Relaxed surfaces of Ir3Ge2 (Cmcm)

Miller indices refer to the conventional cell with roughly a = 3.1 Å, b = 12.8 Å, c = 7.9 Å. A slab's termination, or an adsorbate's site, needn't be the most stable one. Unless it was free, the lattice is the bulk crystal's, which may come from another functional.

A (130) slab with NH3 added as an adsorbate (Ge16H3Ir24N), relaxed in r2SCAN with the first 20 atoms held:
44
Lattice="7.7764 0 0 0 7.7911 0 0 0 23.6159" pbc="T T F"
Ir 5.388 5.843 6.271
Ge 0.899 1.948 6.544
Ge 4.295 0.16 6.672
Ge 4.295 3.736 6.672
Ir 6.733 0.47 7.006
Ir 6.733 3.426 7.006
Ir 1.791 4.348 7.06
Ge 7.619 5.843 7.089
Ir 1.791 7.339 7.06
Ir 3.024 1.948 7.801
Ir 3.73 5.843 8.377
Ge 7.001 1.948 8.962
Ge 2.511 0.006 9.335
Ir 4.968 0.496 9.27
Ir 4.968 3.4 9.27
Ge 2.511 3.89 9.335
Ir 7.76 4.413 9.398
Ir 7.76 7.274 9.398
Ge 5.744 5.843 9.758
Ir 1.219 1.948 10.322
Ir 1.929 5.844 10.795
Ge 5.199 1.947 11.375
Ir 3.17 0.524 11.696
Ir 3.17 3.372 11.695
Ge 0.646 3.9 11.785
Ir 5.96 4.388 11.85
Ir 5.959 7.296 11.849
Ge 0.645 7.788 11.784
Ge 3.925 5.842 12.15
Ir 7.207 1.948 12.798
Ir 0.132 5.841 13.298
Ir 1.361 0.432 14.081
Ge 3.308 1.938 14.066
Ir 1.367 3.456 14.08
Ir 4.178 4.327 14.099
Ir 4.17 7.339 14.103
Ge 6.621 4 14.375
Ge 6.609 7.691 14.363
Ge 2.255 5.836 14.573
Ir 5.522 1.956 15.099
H 0.111 1.924 16.331
N 6.953 1.916 16.752
H 6.871 1.079 17.318
H 6.868 2.727 17.356
